Relaxed structures from a DFT study of B at the Σ9 (114)[1-10] symmetric tilt grain boundary in fcc Rh

They can include metastable forms and reference structures, such as a clean host or a free molecule. Learned potentials proposed many of the starting structures, and made any amorphous part.

A periodic cell (BRh216), relaxed in r2SCAN with the first 32 atoms held:
217
Lattice="10.7498 0 0 5.3749 11.4019 0 0 0 24.5042" pbc="T T T"
Rh 3.359 2.843 0.064
Rh 6.047 2.843 0.064
Rh 8.734 2.843 0.064
Rh 11.422 2.843 0.064
Rh 6.047 10.683 0.658
Rh 8.734 10.683 0.658
Rh 11.422 10.683 0.658
Rh 14.109 10.683 0.658
Rh 3.359 6.33 1.08
Rh 6.047 6.33 1.08
Rh 8.734 6.33 1.08
Rh 11.422 6.33 1.08
Rh 2.016 1.375 1.727
Rh 4.703 1.375 1.727
Rh 7.39 1.375 1.727
Rh 10.078 1.375 1.727
Rh 3.359 7.076 22.777
Rh 6.047 7.076 22.777
Rh 8.734 7.076 22.777
Rh 11.422 7.076 22.777
Rh 2.016 0.629 23.424
Rh 4.703 0.629 23.424
Rh 7.39 0.629 23.424
Rh 10.078 0.629 23.424
Rh 4.703 4.982 23.847
Rh 7.39 4.982 23.847
Rh 10.078 4.982 23.847
Rh 12.766 4.982 23.847
Rh 4.703 8.544 24.44
Rh 7.39 8.544 24.44
Rh 10.078 8.544 24.44
Rh 12.766 8.544 24.44
Rh 2.015 4.123 2.222
Rh 4.702 4.123 2.224
Rh 7.389 4.123 2.224
Rh 10.077 4.122 2.222
Rh 6.046 8.624 2.236
Rh 8.734 8.623 2.236
Rh 11.42 8.623 2.235
Rh 14.106 8.623 2.236
Rh 6.047 11.062 3.194
Rh 8.738 11.06 3.192
Rh 11.422 11.059 3.194
Rh 14.106 11.061 3.192
Rh 4.703 6.624 3.371
Rh 7.39 6.624 3.371
Rh 10.078 6.622 3.373
Rh 12.765 6.622 3.373
Rh 3.36 2.269 3.836
Rh 6.047 2.266 3.84
Rh 8.733 2.268 3.836
Rh 11.422 2.267 3.837
Rh 4.699 9.164 4.432
Rh 7.393 9.164 4.432
Rh 10.081 9.16 4.438
Rh 12.762 9.16 4.438
Rh 3.36 4.726 4.645
Rh 6.046 4.726 4.645
Rh 8.733 4.726 4.644
Rh 11.421 4.725 4.644
Rh 2.026 0.372 5.317
Rh 4.708 0.373 5.32
Rh 7.385 0.373 5.32
Rh 10.068 0.372 5.317
Rh 6.047 7.226 5.622
Rh 8.735 7.224 5.625
Rh 11.422 7.226 5.629
Rh 14.108 7.224 5.625
Rh 4.705 2.848 6.117
Rh 7.388 2.848 6.117
Rh 2.022 2.853 6.116
Rh 10.072 2.853 6.117
Rh 6.047 9.857 6.598
Rh 8.737 9.872 6.613
Rh 11.422 9.869 6.624
Rh 14.106 9.873 6.613
Rh 4.704 5.32 6.916
Rh 7.39 5.32 6.916
Rh 10.077 5.326 6.917
Rh 12.766 5.326 6.916
Rh 0.672 1.003 7.523
Rh 3.382 0.978 7.583
Rh 6.047 0.967 7.596
Rh 8.713 0.978 7.583
Rh 4.707 7.927 7.812
Rh 7.387 7.927 7.813
Rh 10.077 7.937 7.814
Rh 12.767 7.937 7.814
Rh 3.364 3.442 8.39
Rh 6.047 3.425 8.401
Rh 8.73 3.442 8.39
Rh 11.422 3.475 8.388
Rh 7.445 10.418 8.86
Rh 15.398 10.418 8.86
Rh 10.081 10.476 8.886
Rh 12.762 10.476 8.886
Rh 6.047 6.015 9.047
Rh 3.362 6.034 9.051
Rh 8.731 6.034 9.051
Rh 11.422 6.051 9.054
B 0.672 0.398 9.544
Rh 4.723 1.559 10.031
Rh 7.37 1.56 10.032
Rh 6.048 8.418 10.03
Rh 8.738 8.462 10.034
Rh 11.422 8.475 10.026
Rh 14.107 8.462 10.034
Rh 2.111 1.718 10.081
Rh 9.983 1.718 10.081
Rh 4.705 4.309 10.521
Rh 7.389 4.309 10.521
Rh 10.08 4.347 10.531
Rh 12.764 4.346 10.531
Rh 8.757 10.75 11.209
Rh 14.087 10.75 11.21
Rh 11.422 10.778 11.182
Rh 6.047 10.656 11.295
Rh 3.358 6.402 11.596
Rh 6.046 6.388 11.597
Rh 8.734 6.402 11.596
Rh 11.421 6.421 11.605
Rh 3.357 2.895 12.235
Rh 6.046 2.877 12.211
Rh 8.735 2.895 12.234
Rh 11.421 2.895 12.229
Rh 10.075 8.547 12.338
Rh 12.766 8.547 12.338
Rh 4.701 8.521 12.357
Rh 7.391 8.52 12.357
Rh 2.02 0.736 12.921
Rh 4.704 0.74 12.917
Rh 7.388 0.74 12.917
Rh 10.072 0.736 12.921
Rh 4.704 5.086 13.358
Rh 7.389 5.086 13.358
Rh 10.078 5.093 13.358
Rh 12.765 5.093 13.358
Rh 6.046 10.027 14.007
Rh 8.735 10.039 13.983
Rh 11.421 10.039 13.98
Rh 14.106 10.038 13.983
Rh 2.015 2.788 14.516
Rh 4.707 2.787 14.516
Rh 7.386 2.787 14.515
Rh 10.078 2.788 14.516
Rh 6.047 7.282 14.516
Rh 8.732 7.288 14.5
Rh 11.422 7.287 14.489
Rh 14.111 7.288 14.5
Rh 2.015 0.348 15.46
Rh 4.703 0.348 15.457
Rh 7.39 0.348 15.457
Rh 10.078 0.348 15.46
Rh 3.358 4.788 15.646
Rh 6.047 4.786 15.648
Rh 8.735 4.788 15.646
Rh 11.422 4.789 15.646
Rh 4.7 9.144 16.11
Rh 7.395 9.144 16.11
Rh 10.08 9.144 16.102
Rh 12.764 9.144 16.102
Rh 3.36 2.241 16.711
Rh 6.047 2.24 16.714
Rh 8.733 2.241 16.711
Rh 11.421 2.242 16.712
Rh 4.702 6.684 16.917
Rh 7.39 6.684 16.917
Rh 10.077 6.685 16.916
Rh 12.764 6.685 16.916
Rh 6.046 11.028 17.588
Rh 8.734 11.029 17.587
Rh 11.421 11.028 17.587
Rh 14.107 11.029 17.588
Rh 2.015 4.183 17.892
Rh 4.703 4.183 17.892
Rh 7.391 4.183 17.892
Rh 10.078 4.183 17.892
Rh 6.046 8.557 18.388
Rh 8.735 8.557 18.386
Rh 11.421 8.556 18.385
Rh 14.107 8.557 18.386
Rh 2.015 1.525 18.889
Rh 4.702 1.524 18.889
Rh 7.39 1.525 18.89
Rh 10.077 1.525 18.889
Rh 3.359 6.085 19.187
Rh 6.047 6.085 19.186
Rh 8.735 6.085 19.187
Rh 11.422 6.085 19.187
Rh 7.391 10.429 19.86
Rh 10.078 10.428 19.86
Rh 12.766 10.429 19.86
Rh 15.453 10.429 19.861
Rh 3.359 3.465 20.069
Rh 6.046 3.466 20.069
Rh 8.734 3.466 20.069
Rh 11.421 3.465 20.068
Rh 4.701 7.971 20.665
Rh 7.389 7.971 20.665
Rh 10.077 7.971 20.665
Rh 12.763 7.971 20.665
Rh 0.671 0.921 21.137
Rh 3.359 0.921 21.137
Rh 6.046 0.921 21.137
Rh 8.734 0.92 21.137
Rh 4.702 5.362 21.312
Rh 7.39 5.362 21.312
Rh 10.078 5.361 21.312
Rh 12.764 5.361 21.312
Rh 2.015 2.924 22.269
Rh 4.702 2.924 22.268
Rh 7.39 2.924 22.268
Rh 10.077 2.924 22.269
Rh 6.045 9.824 22.286
Rh 8.733 9.824 22.285
Rh 11.42 9.823 22.285
Rh 14.108 9.823 22.285

A periodic cell (BRh216), relaxed in r2SCAN with the first 32 atoms held:
217
Lattice="10.7498 0 0 5.3749 11.4019 0 0 0 24.5042" pbc="T T T"
Rh 3.359 2.843 0.064
Rh 6.047 2.843 0.064
Rh 8.734 2.843 0.064
Rh 11.422 2.843 0.064
Rh 6.047 10.683 0.658
Rh 8.734 10.683 0.658
Rh 11.422 10.683 0.658
Rh 14.109 10.683 0.658
Rh 3.359 6.33 1.08
Rh 6.047 6.33 1.08
Rh 8.734 6.33 1.08
Rh 11.422 6.33 1.08
Rh 2.016 1.375 1.727
Rh 4.703 1.375 1.727
Rh 7.39 1.375 1.727
Rh 10.078 1.375 1.727
Rh 3.359 7.076 22.777
Rh 6.047 7.076 22.777
Rh 8.734 7.076 22.777
Rh 11.422 7.076 22.777
Rh 2.016 0.629 23.424
Rh 4.703 0.629 23.424
Rh 7.39 0.629 23.424
Rh 10.078 0.629 23.424
Rh 4.703 4.982 23.847
Rh 7.39 4.982 23.847
Rh 10.078 4.982 23.847
Rh 12.766 4.982 23.847
Rh 4.703 8.544 24.44
Rh 7.39 8.544 24.44
Rh 10.078 8.544 24.44
Rh 12.766 8.544 24.44
Rh 2.014 4.12 2.221
Rh 4.702 4.12 2.221
Rh 7.389 4.12 2.222
Rh 10.077 4.12 2.222
Rh 6.046 8.623 2.237
Rh 8.733 8.622 2.237
Rh 11.42 8.623 2.237
Rh 14.108 8.622 2.237
Rh 6.048 11.059 3.196
Rh 8.735 11.059 3.196
Rh 11.421 11.059 3.196
Rh 14.109 11.06 3.195
Rh 4.703 6.618 3.369
Rh 7.39 6.618 3.369
Rh 10.078 6.618 3.369
Rh 12.765 6.618 3.369
Rh 3.359 2.263 3.841
Rh 6.047 2.263 3.841
Rh 8.734 2.263 3.841
Rh 11.422 2.263 3.841
Rh 4.703 9.161 4.436
Rh 7.39 9.162 4.439
Rh 10.078 9.162 4.439
Rh 12.765 9.161 4.436
Rh 3.359 4.721 4.645
Rh 6.046 4.72 4.644
Rh 8.733 4.72 4.644
Rh 11.421 4.72 4.644
Rh 2.016 0.374 5.324
Rh 4.703 0.374 5.325
Rh 7.39 0.374 5.323
Rh 10.079 0.374 5.323
Rh 6.046 7.219 5.618
Rh 8.734 7.218 5.618
Rh 11.422 7.219 5.618
Rh 14.109 7.22 5.618
Rh 2.016 2.844 6.121
Rh 4.703 2.844 6.121
Rh 7.39 2.844 6.121
Rh 10.079 2.844 6.121
Rh 6.046 9.873 6.618
Rh 8.734 9.874 6.62
Rh 11.422 9.873 6.618
Rh 14.109 9.873 6.617
Rh 4.703 5.315 6.914
Rh 7.39 5.316 6.914
Rh 10.078 5.316 6.914
Rh 12.765 5.315 6.914
Rh 0.673 0.969 7.597
Rh 3.36 0.97 7.599
Rh 6.046 0.969 7.597
Rh 8.735 0.97 7.594
Rh 4.703 7.93 7.797
Rh 7.391 7.932 7.796
Rh 10.078 7.932 7.796
Rh 12.766 7.93 7.796
Rh 3.36 3.427 8.401
Rh 6.047 3.426 8.401
Rh 8.734 3.427 8.396
Rh 11.422 3.426 8.401
Rh 7.389 10.471 8.872
Rh 10.079 10.471 8.872
Rh 12.766 10.472 8.866
Rh 15.452 10.472 8.866
Rh 3.359 6.033 9.039
Rh 6.047 6.032 9.039
Rh 8.734 6.034 9.039
Rh 11.421 6.032 9.039
Rh 2.014 1.569 10.034
Rh 4.706 1.57 10.033
Rh 7.391 1.572 10.024
Rh 10.079 1.572 10.023
Rh 6.048 8.457 9.997
Rh 8.735 8.462 10
Rh 11.423 8.457 9.997
Rh 14.11 8.473 10.001
Rh 4.705 4.322 10.514
Rh 7.396 4.324 10.509
Rh 10.073 4.325 10.509
Rh 12.765 4.321 10.514
Rh 8.734 10.75 11.143
Rh 6.02 10.738 11.151
Rh 11.448 10.737 11.152
Rh 14.109 10.774 11.16
Rh 3.359 6.415 11.569
Rh 6.051 6.412 11.579
Rh 8.734 6.414 11.585
Rh 11.416 6.412 11.579
Rh 3.359 2.896 12.183
Rh 6.075 2.885 12.175
Rh 8.734 2.869 12.189
Rh 11.392 2.884 12.175
Rh 4.698 8.546 12.307
Rh 12.768 8.545 12.307
Rh 7.39 8.556 12.309
Rh 10.077 8.556 12.309
Rh 1.978 0.739 12.835
Rh 4.739 0.74 12.835
Rh 7.392 0.724 12.899
Rh 10.075 0.724 12.899
Rh 4.705 5.135 13.349
Rh 7.391 5.098 13.345
Rh 10.078 5.098 13.345
Rh 12.764 5.135 13.349
Rh 6.033 10.019 13.962
Rh 8.733 10.03 13.966
Rh 11.434 10.019 13.962
Rh 14.108 10.034 13.969
B 3.359 1.32 14.352
Rh 1.956 2.847 14.471
Rh 4.762 2.847 14.471
Rh 7.398 2.792 14.496
Rh 10.07 2.792 14.496
Rh 6.051 7.299 14.487
Rh 8.735 7.297 14.488
Rh 11.419 7.3 14.487
Rh 14.11 7.309 14.488
Rh 1.95 0.297 15.463
Rh 4.769 0.297 15.463
Rh 7.398 0.345 15.451
Rh 10.071 0.345 15.451
Rh 3.36 4.823 15.642
Rh 8.735 4.801 15.636
Rh 6.057 4.814 15.652
Rh 11.412 4.815 15.652
Rh 4.703 9.148 16.102
Rh 7.391 9.144 16.1
Rh 10.079 9.144 16.1
Rh 12.767 9.149 16.102
Rh 3.359 2.243 16.696
Rh 6.065 2.247 16.708
Rh 8.734 2.243 16.698
Rh 11.403 2.247 16.708
Rh 4.704 6.693 16.917
Rh 7.394 6.696 16.921
Rh 10.072 6.696 16.921
Rh 12.762 6.693 16.917
Rh 6.032 11.033 17.619
Rh 8.733 11.024 17.61
Rh 11.435 11.033 17.619
Rh 14.108 11.028 17.591
Rh 2.017 4.179 17.878
Rh 4.702 4.179 17.878
Rh 7.394 4.186 17.887
Rh 10.075 4.186 17.888
Rh 6.044 8.558 18.386
Rh 8.734 8.557 18.385
Rh 11.423 8.558 18.386
Rh 14.109 8.559 18.385
Rh 2.016 1.534 18.875
Rh 4.701 1.534 18.875
Rh 7.394 1.531 18.888
Rh 10.074 1.53 18.888
Rh 3.359 6.083 19.181
Rh 6.046 6.083 19.183
Rh 8.734 6.086 19.186
Rh 11.423 6.083 19.183
Rh 7.39 10.431 19.863
Rh 10.079 10.431 19.863
Rh 12.77 10.428 19.875
Rh 15.448 10.428 19.875
Rh 3.359 3.469 20.064
Rh 6.046 3.469 20.065
Rh 8.734 3.47 20.068
Rh 11.422 3.469 20.066
Rh 4.701 7.969 20.665
Rh 7.389 7.974 20.666
Rh 10.077 7.974 20.667
Rh 12.765 7.969 20.665
Rh 0.673 0.927 21.134
Rh 3.358 0.927 21.133
Rh 6.044 0.928 21.134
Rh 8.733 0.927 21.137
Rh 4.702 5.364 21.309
Rh 7.389 5.365 21.31
Rh 10.078 5.365 21.31
Rh 12.765 5.363 21.309
Rh 2.016 2.926 22.267
Rh 4.702 2.926 22.267
Rh 7.389 2.926 22.267
Rh 10.078 2.926 22.268
Rh 6.047 9.826 22.285
Rh 8.733 9.827 22.286
Rh 11.419 9.826 22.285
Rh 14.108 9.826 22.282

A periodic cell (BRh216), relaxed in r2SCAN with the first 32 atoms held:
217
Lattice="10.7498 0 0 5.3749 11.4019 0 0 0 24.5042" pbc="T T T"
Rh 3.359 2.843 0.064
Rh 6.047 2.843 0.064
Rh 8.734 2.843 0.064
Rh 11.422 2.843 0.064
Rh 6.047 10.683 0.658
Rh 8.734 10.683 0.658
Rh 11.422 10.683 0.658
Rh 14.109 10.683 0.658
Rh 3.359 6.33 1.08
Rh 6.047 6.33 1.08
Rh 8.734 6.33 1.08
Rh 11.422 6.33 1.08
Rh 2.016 1.375 1.727
Rh 4.703 1.375 1.727
Rh 7.39 1.375 1.727
Rh 10.078 1.375 1.727
Rh 3.359 7.076 22.777
Rh 6.047 7.076 22.777
Rh 8.734 7.076 22.777
Rh 11.422 7.076 22.777
Rh 2.016 0.629 23.424
Rh 4.703 0.629 23.424
Rh 7.39 0.629 23.424
Rh 10.078 0.629 23.424
Rh 4.703 4.982 23.847
Rh 7.39 4.982 23.847
Rh 10.078 4.982 23.847
Rh 12.766 4.982 23.847
Rh 4.703 8.544 24.44
Rh 7.39 8.544 24.44
Rh 10.078 8.544 24.44
Rh 12.766 8.544 24.44
Rh 2.014 4.122 2.221
Rh 4.702 4.122 2.224
Rh 7.39 4.121 2.224
Rh 10.077 4.122 2.222
Rh 6.046 8.623 2.237
Rh 8.734 8.623 2.237
Rh 11.42 8.622 2.237
Rh 14.107 8.623 2.237
Rh 6.047 11.061 3.193
Rh 8.738 11.059 3.193
Rh 11.422 11.056 3.191
Rh 14.106 11.059 3.193
Rh 4.703 6.621 3.372
Rh 7.391 6.621 3.372
Rh 10.079 6.621 3.372
Rh 12.765 6.621 3.372
Rh 3.361 2.265 3.836
Rh 6.047 2.261 3.839
Rh 8.733 2.265 3.836
Rh 11.422 2.268 3.834
Rh 4.702 9.163 4.436
Rh 7.391 9.163 4.436
Rh 10.08 9.163 4.441
Rh 12.763 9.163 4.441
Rh 3.359 4.724 4.643
Rh 6.046 4.721 4.646
Rh 8.733 4.724 4.643
Rh 11.421 4.725 4.646
Rh 2.017 0.371 5.316
Rh 4.706 0.37 5.321
Rh 7.388 0.37 5.321
Rh 10.076 0.371 5.316
Rh 6.047 7.221 5.623
Rh 8.733 7.223 5.623
Rh 11.422 7.225 5.625
Rh 14.11 7.223 5.623
Rh 2.024 2.844 6.112
Rh 4.707 2.843 6.113
Rh 7.387 2.843 6.113
Rh 10.069 2.844 6.112
Rh 6.047 9.861 6.61
Rh 8.738 9.867 6.619
Rh 11.421 9.876 6.63
Rh 14.105 9.867 6.619
Rh 4.705 5.317 6.917
Rh 7.388 5.316 6.917
Rh 10.071 5.327 6.918
Rh 12.772 5.327 6.918
Rh 0.672 0.946 7.564
Rh 3.363 0.963 7.577
Rh 6.047 0.969 7.598
Rh 8.732 0.963 7.577
Rh 4.704 7.929 7.807
Rh 7.39 7.928 7.807
Rh 10.077 7.936 7.809
Rh 12.767 7.936 7.809
Rh 11.422 3.461 8.315
Rh 3.388 3.426 8.385
Rh 6.047 3.43 8.403
Rh 8.707 3.426 8.386
Rh 7.388 10.437 8.863
Rh 15.455 10.437 8.862
Rh 10.079 10.481 8.888
Rh 12.764 10.48 8.888
Rh 3.362 6.036 9.051
Rh 6.047 6.032 9.051
Rh 8.731 6.036 9.051
Rh 11.421 6.056 9.052
Rh 2.128 1.419 9.969
Rh 9.967 1.419 9.968
Rh 4.729 1.596 10.046
Rh 7.366 1.594 10.048
Rh 6.048 8.457 10.016
Rh 8.739 8.464 10.016
Rh 11.422 8.48 10.018
Rh 14.106 8.464 10.016
B 11.422 2.764 10.299
Rh 4.702 4.326 10.526
Rh 7.392 4.326 10.526
Rh 2.054 4.355 10.531
Rh 10.04 4.356 10.532
Rh 6.047 10.741 11.194
Rh 8.735 10.736 11.206
Rh 14.109 10.736 11.205
Rh 11.422 10.768 11.185
Rh 3.371 6.429 11.611
Rh 6.046 6.415 11.597
Rh 8.72 6.429 11.611
Rh 11.421 6.426 11.6
Rh 3.375 2.882 12.228
Rh 6.046 2.876 12.206
Rh 8.716 2.882 12.228
Rh 4.706 8.558 12.331
Rh 7.385 8.558 12.332
Rh 10.077 8.554 12.33
Rh 12.764 8.554 12.33
Rh 11.421 3 12.351
Rh 2.007 0.75 12.903
Rh 4.7 0.733 12.908
Rh 7.392 0.732 12.908
Rh 10.084 0.75 12.903
Rh 4.706 5.096 13.357
Rh 7.387 5.096 13.357
Rh 10.067 5.122 13.379
Rh 12.775 5.122 13.379
Rh 6.046 10.05 13.979
Rh 8.731 10.045 13.982
Rh 11.421 10.043 13.978
Rh 14.11 10.045 13.982
Rh 2.04 2.794 14.54
Rh 4.707 2.791 14.512
Rh 7.386 2.791 14.512
Rh 10.054 2.794 14.539
Rh 6.047 7.299 14.491
Rh 8.731 7.3 14.499
Rh 11.422 7.298 14.5
Rh 14.113 7.301 14.499
Rh 2.016 0.358 15.454
Rh 4.703 0.352 15.454
Rh 7.39 0.352 15.454
Rh 10.077 0.358 15.454
Rh 6.046 4.795 15.646
Rh 3.364 4.796 15.652
Rh 8.729 4.796 15.652
Rh 11.421 4.79 15.653
Rh 10.077 9.148 16.099
Rh 12.767 9.148 16.099
Rh 4.705 9.154 16.103
Rh 7.389 9.154 16.103
Rh 3.369 2.242 16.723
Rh 6.047 2.245 16.71
Rh 8.724 2.242 16.723
Rh 11.421 2.244 16.718
Rh 4.703 6.693 16.916
Rh 7.388 6.693 16.916
Rh 10.076 6.69 16.917
Rh 12.765 6.689 16.917
Rh 6.046 11.035 17.586
Rh 8.734 11.033 17.586
Rh 11.421 11.031 17.585
Rh 14.108 11.033 17.586
Rh 2.018 4.186 17.894
Rh 4.705 4.189 17.895
Rh 7.388 4.189 17.895
Rh 10.076 4.186 17.894
Rh 6.046 8.564 18.386
Rh 8.733 8.562 18.384
Rh 11.421 8.56 18.383
Rh 14.109 8.562 18.384
Rh 2.016 1.527 18.891
Rh 4.704 1.526 18.893
Rh 7.388 1.526 18.893
Rh 10.076 1.527 18.891
Rh 3.36 6.089 19.186
Rh 6.047 6.09 19.187
Rh 8.734 6.089 19.186
Rh 11.422 6.088 19.186
Rh 7.391 10.432 19.858
Rh 10.078 10.43 19.858
Rh 12.766 10.43 19.859
Rh 15.453 10.431 19.858
Rh 3.36 3.467 20.069
Rh 6.046 3.467 20.071
Rh 8.733 3.468 20.069
Rh 11.421 3.467 20.069
Rh 4.701 7.974 20.665
Rh 7.389 7.974 20.665
Rh 10.077 7.973 20.664
Rh 12.764 7.973 20.664
Rh 0.671 0.922 21.138
Rh 3.359 0.922 21.138
Rh 6.046 0.92 21.139
Rh 8.733 0.921 21.139
Rh 4.702 5.364 21.312
Rh 7.39 5.364 21.312
Rh 10.077 5.363 21.311
Rh 12.764 5.363 21.311
Rh 2.015 2.925 22.268
Rh 4.702 2.925 22.269
Rh 7.39 2.925 22.269
Rh 10.077 2.925 22.269
Rh 6.046 9.824 22.285
Rh 8.733 9.824 22.284
Rh 11.42 9.824 22.285
Rh 14.108 9.824 22.285

A periodic cell (BRh216), relaxed in r2SCAN with the first 32 atoms held:
217
Lattice="10.7498 0 0 5.3749 11.4019 0 0 0 24.5042" pbc="T T T"
Rh 3.359 2.843 0.064
Rh 6.047 2.843 0.064
Rh 8.734 2.843 0.064
Rh 11.422 2.843 0.064
Rh 6.047 10.683 0.658
Rh 8.734 10.683 0.658
Rh 11.422 10.683 0.658
Rh 14.109 10.683 0.658
Rh 3.359 6.33 1.08
Rh 6.047 6.33 1.08
Rh 8.734 6.33 1.08
Rh 11.422 6.33 1.08
Rh 2.016 1.375 1.727
Rh 4.703 1.375 1.727
Rh 7.39 1.375 1.727
Rh 10.078 1.375 1.727
Rh 3.359 7.076 22.777
Rh 6.047 7.076 22.777
Rh 8.734 7.076 22.777
Rh 11.422 7.076 22.777
Rh 2.016 0.629 23.424
Rh 4.703 0.629 23.424
Rh 7.39 0.629 23.424
Rh 10.078 0.629 23.424
Rh 4.703 4.982 23.847
Rh 7.39 4.982 23.847
Rh 10.078 4.982 23.847
Rh 12.766 4.982 23.847
Rh 4.703 8.544 24.44
Rh 7.39 8.544 24.44
Rh 10.078 8.544 24.44
Rh 12.766 8.544 24.44
Rh 2.014 4.121 2.218
Rh 4.702 4.121 2.22
Rh 7.389 4.121 2.22
Rh 10.077 4.121 2.218
Rh 6.046 8.623 2.238
Rh 8.733 8.622 2.237
Rh 11.42 8.621 2.237
Rh 14.108 8.622 2.237
Rh 6.047 11.059 3.194
Rh 8.737 11.057 3.191
Rh 11.422 11.055 3.19
Rh 14.107 11.057 3.191
Rh 4.702 6.62 3.37
Rh 7.391 6.62 3.37
Rh 10.079 6.62 3.37
Rh 12.765 6.62 3.37
Rh 3.359 2.261 3.834
Rh 6.047 2.26 3.836
Rh 8.734 2.261 3.835
Rh 11.422 2.263 3.834
Rh 4.703 9.163 4.438
Rh 7.391 9.163 4.438
Rh 10.077 9.161 4.441
Rh 12.766 9.161 4.441
Rh 3.358 4.72 4.638
Rh 6.046 4.718 4.637
Rh 8.735 4.72 4.638
Rh 11.421 4.721 4.639
Rh 2.016 0.368 5.319
Rh 4.708 0.365 5.316
Rh 7.387 0.365 5.315
Rh 10.079 0.368 5.318
Rh 6.047 7.222 5.618
Rh 8.735 7.221 5.62
Rh 11.422 7.222 5.624
Rh 14.109 7.221 5.619
Rh 2.016 2.843 6.106
Rh 4.705 2.838 6.108
Rh 7.388 2.838 6.108
Rh 10.077 2.843 6.106
Rh 6.047 9.866 6.623
Rh 8.734 9.867 6.624
Rh 11.421 9.866 6.627
Rh 14.109 9.867 6.624
Rh 4.703 5.314 6.903
Rh 7.39 5.314 6.903
Rh 10.078 5.318 6.908
Rh 12.765 5.318 6.908
Rh 0.672 0.955 7.576
Rh 3.373 0.959 7.567
Rh 6.047 0.956 7.592
Rh 8.722 0.958 7.567
Rh 4.701 7.922 7.802
Rh 7.393 7.922 7.802
Rh 10.079 7.929 7.809
Rh 12.765 7.929 7.81
Rh 3.37 3.434 8.368
Rh 6.047 3.413 8.386
Rh 8.724 3.434 8.369
Rh 11.422 3.442 8.366
Rh 7.39 10.452 8.881
Rh 10.076 10.472 8.882
Rh 12.768 10.473 8.882
Rh 15.453 10.451 8.882
Rh 3.361 6.026 9.039
Rh 6.047 6.006 9.029
Rh 8.732 6.026 9.038
Rh 11.422 6.031 9.046
Rh 2.067 1.591 9.897
Rh 10.028 1.59 9.898
Rh 4.702 1.564 10.047
Rh 7.393 1.565 10.046
Rh 6.048 8.41 9.99
Rh 8.735 8.459 10.019
Rh 11.422 8.467 10.021
Rh 14.111 8.459 10.02
Rh 4.701 4.297 10.494
Rh 7.393 4.297 10.494
Rh 10.079 4.308 10.496
Rh 12.765 4.307 10.497
Rh 8.754 10.746 11.182
Rh 14.089 10.747 11.181
Rh 11.422 10.77 11.178
Rh 6.047 10.563 11.286
B 0.673 1.236 11.353
Rh 3.361 6.391 11.574
Rh 6.046 6.372 11.57
Rh 8.731 6.391 11.574
Rh 11.421 6.394 11.586
Rh 3.374 2.925 12.225
Rh 6.046 2.892 12.208
Rh 8.718 2.925 12.225
Rh 11.42 3.023 12.338
Rh 10.078 8.534 12.333
Rh 12.764 8.534 12.333
Rh 4.695 8.498 12.354
Rh 7.397 8.498 12.354
Rh 4.704 0.749 12.899
Rh 7.388 0.749 12.899
Rh 2.051 0.763 12.921
Rh 10.042 0.764 12.92
Rh 4.703 5.114 13.366
Rh 7.391 5.114 13.366
Rh 10.062 5.158 13.393
Rh 12.78 5.158 13.392
Rh 6.046 10.027 13.994
Rh 8.731 10.049 13.969
Rh 14.111 10.049 13.969
Rh 11.421 10.05 13.968
Rh 2.034 2.821 14.544
Rh 4.707 2.802 14.514
Rh 7.387 2.802 14.514
Rh 10.059 2.821 14.544
Rh 6.047 7.291 14.516
Rh 8.73 7.311 14.53
Rh 11.422 7.311 14.51
Rh 14.115 7.312 14.53
Rh 4.703 0.358 15.448
Rh 7.391 0.358 15.448
Rh 2.012 0.358 15.464
Rh 10.081 0.358 15.464
Rh 3.365 4.805 15.66
Rh 6.047 4.797 15.654
Rh 8.728 4.805 15.66
Rh 11.422 4.804 15.659
Rh 4.703 9.16 16.108
Rh 7.392 9.16 16.108
Rh 10.078 9.159 16.098
Rh 12.766 9.159 16.098
Rh 3.366 2.248 16.717
Rh 6.047 2.246 16.711
Rh 8.727 2.248 16.717
Rh 11.421 2.249 16.719
Rh 4.704 6.698 16.924
Rh 7.388 6.698 16.924
Rh 10.076 6.699 16.924
Rh 12.765 6.699 16.924
Rh 6.046 11.038 17.598
Rh 8.734 11.041 17.586
Rh 11.421 11.037 17.583
Rh 14.107 11.041 17.586
Rh 2.017 4.191 17.9
Rh 4.706 4.19 17.9
Rh 7.388 4.19 17.9
Rh 10.076 4.191 17.9
Rh 6.047 8.568 18.391
Rh 8.735 8.569 18.388
Rh 11.422 8.566 18.385
Rh 14.108 8.568 18.388
Rh 2.017 1.534 18.892
Rh 4.705 1.531 18.893
Rh 7.387 1.531 18.893
Rh 10.075 1.534 18.892
Rh 3.36 6.094 19.19
Rh 6.047 6.094 19.191
Rh 8.733 6.094 19.19
Rh 11.421 6.093 19.191
Rh 7.392 10.436 19.86
Rh 10.079 10.435 19.858
Rh 12.765 10.435 19.858
Rh 15.452 10.436 19.86
Rh 3.36 3.47 20.072
Rh 6.046 3.469 20.074
Rh 8.733 3.47 20.072
Rh 11.421 3.47 20.072
Rh 4.701 7.978 20.667
Rh 7.39 7.978 20.667
Rh 10.077 7.977 20.667
Rh 12.763 7.977 20.666
Rh 0.671 0.926 21.138
Rh 3.359 0.925 21.138
Rh 6.046 0.923 21.14
Rh 8.733 0.924 21.138
Rh 4.702 5.365 21.313
Rh 7.39 5.365 21.313
Rh 10.077 5.365 21.313
Rh 12.765 5.365 21.313
Rh 2.015 2.926 22.27
Rh 4.702 2.926 22.27
Rh 7.39 2.926 22.27
Rh 10.077 2.926 22.27
Rh 6.045 9.827 22.287
Rh 8.733 9.826 22.284
Rh 11.42 9.825 22.288
Rh 14.108 9.826 22.285
